Relaxed structures from a DFT study of C on N's site in BN (F-43m)

They can include metastable forms and reference structures, such as a clean host or a free molecule. Learned potentials proposed many of the starting structures, and made any amorphous part.

The perfect supercell (256 B and 256 N atoms), relaxed in r2SCAN:
512
Lattice="0 14.4384 0 0 0 -14.4384 -14.4384 0 0" pbc="T T T"
N -11.732 0.903 -13.536
N -8.122 0.903 -13.536
N -4.512 0.903 -13.536
N -0.903 0.903 -13.536
N -13.536 2.707 -13.536
N -9.927 2.707 -13.536
N -6.317 2.707 -13.536
N -2.708 2.707 -13.536
N -11.732 4.512 -13.536
N -8.122 4.512 -13.536
N -4.512 4.512 -13.536
N -0.903 4.512 -13.536
N -13.536 6.317 -13.536
N -9.927 6.317 -13.536
N -6.317 6.317 -13.536
N -2.708 6.317 -13.536
N -11.732 8.122 -13.536
N -8.122 8.122 -13.536
N -4.512 8.122 -13.536
N -0.903 8.122 -13.536
N -13.536 9.927 -13.536
N -9.927 9.927 -13.536
N -6.317 9.927 -13.536
N -2.708 9.927 -13.536
N -11.732 11.731 -13.536
N -8.122 11.731 -13.536
N -4.512 11.731 -13.536
N -0.903 11.731 -13.536
N -13.536 13.536 -13.536
N -9.927 13.536 -13.536
N -6.317 13.536 -13.536
N -2.708 13.536 -13.536
B -12.634 0 -12.634
B -9.024 0 -12.634
B -5.415 0 -12.634
B -1.805 0 -12.634
B -10.829 1.805 -12.634
B -7.22 1.805 -12.634
B -3.61 1.805 -12.634
B 0 1.805 -12.634
B -12.634 3.61 -12.634
B -9.024 3.61 -12.634
B -5.415 3.61 -12.634
B -1.805 3.61 -12.634
B -10.829 5.415 -12.634
B -7.22 5.415 -12.634
B -3.61 5.415 -12.634
B 0 5.415 -12.634
B -12.634 7.219 -12.634
B -9.024 7.219 -12.634
B -5.415 7.219 -12.634
B -1.805 7.219 -12.634
B -10.829 9.024 -12.634
B -7.22 9.024 -12.634
B -3.61 9.024 -12.634
B 0 9.024 -12.634
B -12.634 10.829 -12.634
B -9.024 10.829 -12.634
B -5.415 10.829 -12.634
B -1.805 10.829 -12.634
B -10.829 12.634 -12.634
B -7.22 12.634 -12.634
B -3.61 12.634 -12.634
B 0 12.634 -12.634
N -13.536 0.903 -11.731
N -9.927 0.903 -11.731
N -6.317 0.903 -11.731
N -2.708 0.903 -11.731
N -11.732 2.707 -11.731
N -8.122 2.707 -11.731
N -4.512 2.707 -11.731
N -0.903 2.707 -11.731
N -13.536 4.512 -11.731
N -9.927 4.512 -11.731
N -6.317 4.512 -11.731
N -2.708 4.512 -11.731
N -11.732 6.317 -11.731
N -8.122 6.317 -11.731
N -4.512 6.317 -11.731
N -0.903 6.317 -11.731
N -13.536 8.122 -11.731
N -9.927 8.122 -11.731
N -6.317 8.122 -11.731
N -2.708 8.122 -11.731
N -11.732 9.927 -11.731
N -8.122 9.927 -11.731
N -4.512 9.927 -11.731
N -0.903 9.927 -11.731
N -13.536 11.731 -11.731
N -9.927 11.731 -11.731
N -6.317 11.731 -11.731
N -2.708 11.731 -11.731
N -11.732 13.536 -11.731
N -8.122 13.536 -11.731
N -4.512 13.536 -11.731
N -0.903 13.536 -11.731
B -10.829 0 -10.829
B -7.22 0 -10.829
B -3.61 0 -10.829
B 0 0 -10.829
B -12.634 1.805 -10.829
B -9.024 1.805 -10.829
B -5.415 1.805 -10.829
B -1.805 1.805 -10.829
B -10.829 3.61 -10.829
B -7.22 3.61 -10.829
B -3.61 3.61 -10.829
B 0 3.61 -10.829
B -12.634 5.415 -10.829
B -9.024 5.415 -10.829
B -5.415 5.415 -10.829
B -1.805 5.415 -10.829
B -10.829 7.219 -10.829
B -7.22 7.219 -10.829
B -3.61 7.219 -10.829
B 0 7.219 -10.829
B -12.634 9.024 -10.829
B -9.024 9.024 -10.829
B -5.415 9.024 -10.829
B -1.805 9.024 -10.829
B -10.829 10.829 -10.829
B -7.22 10.829 -10.829
B -3.61 10.829 -10.829
B 0 10.829 -10.829
B -12.634 12.634 -10.829
B -9.024 12.634 -10.829
B -5.415 12.634 -10.829
B -1.805 12.634 -10.829
N -11.732 0.903 -9.927
N -8.122 0.903 -9.927
N -4.512 0.903 -9.927
N -0.903 0.903 -9.927
N -13.536 2.707 -9.927
N -9.927 2.707 -9.927
N -6.317 2.707 -9.927
N -2.708 2.707 -9.927
N -11.732 4.512 -9.927
N -8.122 4.512 -9.927
N -4.512 4.512 -9.927
N -0.903 4.512 -9.927
N -13.536 6.317 -9.927
N -9.927 6.317 -9.927
N -6.317 6.317 -9.927
N -2.708 6.317 -9.927
N -11.732 8.122 -9.927
N -8.122 8.122 -9.927
N -4.512 8.122 -9.927
N -0.903 8.122 -9.927
N -13.536 9.927 -9.927
N -9.927 9.927 -9.927
N -6.317 9.927 -9.927
N -2.708 9.927 -9.927
N -11.732 11.731 -9.927
N -8.122 11.731 -9.927
N -4.512 11.731 -9.927
N -0.903 11.731 -9.927
N -13.536 13.536 -9.927
N -9.927 13.536 -9.927
N -6.317 13.536 -9.927
N -2.708 13.536 -9.927
B -12.634 0 -9.024
B -9.024 0 -9.024
B -5.415 0 -9.024
B -1.805 0 -9.024
B -10.829 1.805 -9.024
B -7.22 1.805 -9.024
B -3.61 1.805 -9.024
B 0 1.805 -9.024
B -12.634 3.61 -9.024
B -9.024 3.61 -9.024
B -5.415 3.61 -9.024
B -1.805 3.61 -9.024
B -10.829 5.415 -9.024
B -7.22 5.415 -9.024
B -3.61 5.415 -9.024
B 0 5.415 -9.024
B -12.634 7.219 -9.024
B -9.024 7.219 -9.024
B -5.415 7.219 -9.024
B -1.805 7.219 -9.024
B -10.829 9.024 -9.024
B -7.22 9.024 -9.024
B -3.61 9.024 -9.024
B 0 9.024 -9.024
B -12.634 10.829 -9.024
B -9.024 10.829 -9.024
B -5.415 10.829 -9.024
B -1.805 10.829 -9.024
B -10.829 12.634 -9.024
B -7.22 12.634 -9.024
B -3.61 12.634 -9.024
B 0 12.634 -9.024
N -13.536 0.903 -8.122
N -9.927 0.903 -8.122
N -6.317 0.903 -8.122
N -2.708 0.903 -8.122
N -11.732 2.707 -8.122
N -8.122 2.707 -8.122
N -4.512 2.707 -8.122
N -0.903 2.707 -8.122
N -13.536 4.512 -8.122
N -9.927 4.512 -8.122
N -6.317 4.512 -8.122
N -2.708 4.512 -8.122
N -11.732 6.317 -8.122
N -8.122 6.317 -8.122
N -4.512 6.317 -8.122
N -0.903 6.317 -8.122
N -13.536 8.122 -8.122
N -9.927 8.122 -8.122
N -6.317 8.122 -8.122
N -2.708 8.122 -8.122
N -11.732 9.927 -8.122
N -8.122 9.927 -8.122
N -4.512 9.927 -8.122
N -0.903 9.927 -8.122
N -13.536 11.731 -8.122
N -9.927 11.731 -8.122
N -6.317 11.731 -8.122
N -2.708 11.731 -8.122
N -11.732 13.536 -8.122
N -8.122 13.536 -8.122
N -4.512 13.536 -8.122
N -0.903 13.536 -8.122
B -10.829 0 -7.219
B -7.22 0 -7.219
B -3.61 0 -7.219
B 0 0 -7.219
B -12.634 1.805 -7.219
B -9.024 1.805 -7.219
B -5.415 1.805 -7.219
B -1.805 1.805 -7.219
B -10.829 3.61 -7.219
B -7.22 3.61 -7.219
B -3.61 3.61 -7.219
B 0 3.61 -7.219
B -12.634 5.415 -7.219
B -9.024 5.415 -7.219
B -5.415 5.415 -7.219
B -1.805 5.415 -7.219
B -10.829 7.219 -7.219
B -7.22 7.219 -7.219
B -3.61 7.219 -7.219
B 0 7.219 -7.219
B -12.634 9.024 -7.219
B -9.024 9.024 -7.219
B -5.415 9.024 -7.219
B -1.805 9.024 -7.219
B -10.829 10.829 -7.219
B -7.22 10.829 -7.219
B -3.61 10.829 -7.219
B 0 10.829 -7.219
B -12.634 12.634 -7.219
B -9.024 12.634 -7.219
B -5.415 12.634 -7.219
B -1.805 12.634 -7.219
N -11.732 0.903 -6.317
N -8.122 0.903 -6.317
N -4.512 0.903 -6.317
N -0.903 0.903 -6.317
N -13.536 2.707 -6.317
N -9.927 2.707 -6.317
N -6.317 2.707 -6.317
N -2.708 2.707 -6.317
N -11.732 4.512 -6.317
N -8.122 4.512 -6.317
N -4.512 4.512 -6.317
N -0.903 4.512 -6.317
N -13.536 6.317 -6.317
N -9.927 6.317 -6.317
N -6.317 6.317 -6.317
N -2.708 6.317 -6.317
N -11.732 8.122 -6.317
N -8.122 8.122 -6.317
N -4.512 8.122 -6.317
N -0.903 8.122 -6.317
N -13.536 9.927 -6.317
N -9.927 9.927 -6.317
N -6.317 9.927 -6.317
N -2.708 9.927 -6.317
N -11.732 11.731 -6.317
N -8.122 11.731 -6.317
N -4.512 11.731 -6.317
N -0.903 11.731 -6.317
N -13.536 13.536 -6.317
N -9.927 13.536 -6.317
N -6.317 13.536 -6.317
N -2.708 13.536 -6.317
B -12.634 0 -5.415
B -9.024 0 -5.415
B -5.415 0 -5.415
B -1.805 0 -5.415
B -10.829 1.805 -5.415
B -7.22 1.805 -5.415
B -3.61 1.805 -5.415
B 0 1.805 -5.415
B -12.634 3.61 -5.415
B -9.024 3.61 -5.415
B -5.415 3.61 -5.415
B -1.805 3.61 -5.415
B -10.829 5.415 -5.415
B -7.22 5.415 -5.415
B -3.61 5.415 -5.415
B 0 5.415 -5.415
B -12.634 7.219 -5.415
B -9.024 7.219 -5.415
B -5.415 7.219 -5.415
B -1.805 7.219 -5.415
B -10.829 9.024 -5.415
B -7.22 9.024 -5.415
B -3.61 9.024 -5.415
B 0 9.024 -5.415
B -12.634 10.829 -5.415
B -9.024 10.829 -5.415
B -5.415 10.829 -5.415
B -1.805 10.829 -5.415
B -10.829 12.634 -5.415
B -7.22 12.634 -5.415
B -3.61 12.634 -5.415
B 0 12.634 -5.415
N -13.536 0.903 -4.512
N -9.927 0.903 -4.512
N -6.317 0.903 -4.512
N -2.708 0.903 -4.512
N -11.732 2.707 -4.512
N -8.122 2.707 -4.512
N -4.512 2.707 -4.512
N -0.903 2.707 -4.512
N -13.536 4.512 -4.512
N -9.927 4.512 -4.512
N -6.317 4.512 -4.512
N -2.708 4.512 -4.512
N -11.732 6.317 -4.512
N -8.122 6.317 -4.512
N -4.512 6.317 -4.512
N -0.903 6.317 -4.512
N -13.536 8.122 -4.512
N -9.927 8.122 -4.512
N -6.317 8.122 -4.512
N -2.708 8.122 -4.512
N -11.732 9.927 -4.512
N -8.122 9.927 -4.512
N -4.512 9.927 -4.512
N -0.903 9.927 -4.512
N -13.536 11.731 -4.512
N -9.927 11.731 -4.512
N -6.317 11.731 -4.512
N -2.708 11.731 -4.512
N -11.732 13.536 -4.512
N -8.122 13.536 -4.512
N -4.512 13.536 -4.512
N -0.903 13.536 -4.512
B -10.829 0 -3.61
B -7.22 0 -3.61
B -3.61 0 -3.61
B 0 0 -3.61
B -12.634 1.805 -3.61
B -9.024 1.805 -3.61
B -5.415 1.805 -3.61
B -1.805 1.805 -3.61
B -10.829 3.61 -3.61
B -7.22 3.61 -3.61
B -3.61 3.61 -3.61
B 0 3.61 -3.61
B -12.634 5.415 -3.61
B -9.024 5.415 -3.61
B -5.415 5.415 -3.61
B -1.805 5.415 -3.61
B -10.829 7.219 -3.61
B -7.22 7.219 -3.61
B -3.61 7.219 -3.61
B 0 7.219 -3.61
B -12.634 9.024 -3.61
B -9.024 9.024 -3.61
B -5.415 9.024 -3.61
B -1.805 9.024 -3.61
B -10.829 10.829 -3.61
B -7.22 10.829 -3.61
B -3.61 10.829 -3.61
B 0 10.829 -3.61
B -12.634 12.634 -3.61
B -9.024 12.634 -3.61
B -5.415 12.634 -3.61
B -1.805 12.634 -3.61
N -11.732 0.903 -2.707
N -8.122 0.903 -2.707
N -4.512 0.903 -2.707
N -0.903 0.903 -2.707
N -13.536 2.707 -2.707
N -9.927 2.707 -2.707
N -6.317 2.707 -2.707
N -2.708 2.707 -2.707
N -11.732 4.512 -2.707
N -8.122 4.512 -2.707
N -4.512 4.512 -2.707
N -0.903 4.512 -2.707
N -13.536 6.317 -2.707
N -9.927 6.317 -2.707
N -6.317 6.317 -2.707
N -2.708 6.317 -2.707
N -11.732 8.122 -2.707
N -8.122 8.122 -2.707
N -4.512 8.122 -2.707
N -0.903 8.122 -2.707
N -13.536 9.927 -2.707
N -9.927 9.927 -2.707
N -6.317 9.927 -2.707
N -2.708 9.927 -2.707
N -11.732 11.731 -2.707
N -8.122 11.731 -2.707
N -4.512 11.731 -2.707
N -0.903 11.731 -2.707
N -13.536 13.536 -2.707
N -9.927 13.536 -2.707
N -6.317 13.536 -2.707
N -2.708 13.536 -2.707
B -12.634 0 -1.805
B -9.024 0 -1.805
B -5.415 0 -1.805
B -1.805 0 -1.805
B -10.829 1.805 -1.805
B -7.22 1.805 -1.805
B -3.61 1.805 -1.805
B 0 1.805 -1.805
B -12.634 3.61 -1.805
B -9.024 3.61 -1.805
B -5.415 3.61 -1.805
B -1.805 3.61 -1.805
B -10.829 5.415 -1.805
B -7.22 5.415 -1.805
B -3.61 5.415 -1.805
B 0 5.415 -1.805
B -12.634 7.219 -1.805
B -9.024 7.219 -1.805
B -5.415 7.219 -1.805
B -1.805 7.219 -1.805
B -10.829 9.024 -1.805
B -7.22 9.024 -1.805
B -3.61 9.024 -1.805
B 0 9.024 -1.805
B -12.634 10.829 -1.805
B -9.024 10.829 -1.805
B -5.415 10.829 -1.805
B -1.805 10.829 -1.805
B -10.829 12.634 -1.805
B -7.22 12.634 -1.805
B -3.61 12.634 -1.805
B 0 12.634 -1.805
N -13.536 0.903 -0.903
N -9.927 0.903 -0.903
N -6.317 0.903 -0.903
N -2.708 0.903 -0.903
N -11.732 2.707 -0.903
N -8.122 2.707 -0.903
N -4.512 2.707 -0.903
N -0.903 2.707 -0.903
N -13.536 4.512 -0.903
N -9.927 4.512 -0.903
N -6.317 4.512 -0.903
N -2.708 4.512 -0.903
N -11.732 6.317 -0.903
N -8.122 6.317 -0.903
N -4.512 6.317 -0.903
N -0.903 6.317 -0.903
N -13.536 8.122 -0.903
N -9.927 8.122 -0.903
N -6.317 8.122 -0.903
N -2.708 8.122 -0.903
N -11.732 9.927 -0.903
N -8.122 9.927 -0.903
N -4.512 9.927 -0.903
N -0.903 9.927 -0.903
N -13.536 11.731 -0.903
N -9.927 11.731 -0.903
N -6.317 11.731 -0.903
N -2.708 11.731 -0.903
N -11.732 13.536 -0.903
N -8.122 13.536 -0.903
N -4.512 13.536 -0.903
N -0.903 13.536 -0.903
B -10.829 0 0
B -7.22 0 0
B -3.61 0 0
B 0 0 0
B -12.634 1.805 0
B -9.024 1.805 0
B -5.415 1.805 0
B -1.805 1.805 0
B -10.829 3.61 0
B -7.22 3.61 0
B -3.61 3.61 0
B 0 3.61 0
B -12.634 5.415 0
B -9.024 5.415 0
B -5.415 5.415 0
B -1.805 5.415 0
B -10.829 7.219 0
B -7.22 7.219 0
B -3.61 7.219 0
B 0 7.219 0
B -12.634 9.024 0
B -9.024 9.024 0
B -5.415 9.024 0
B -1.805 9.024 0
B -10.829 10.829 0
B -7.22 10.829 0
B -3.61 10.829 0
B 0 10.829 0
B -12.634 12.634 0
B -9.024 12.634 0
B -5.415 12.634 0
B -1.805 12.634 0
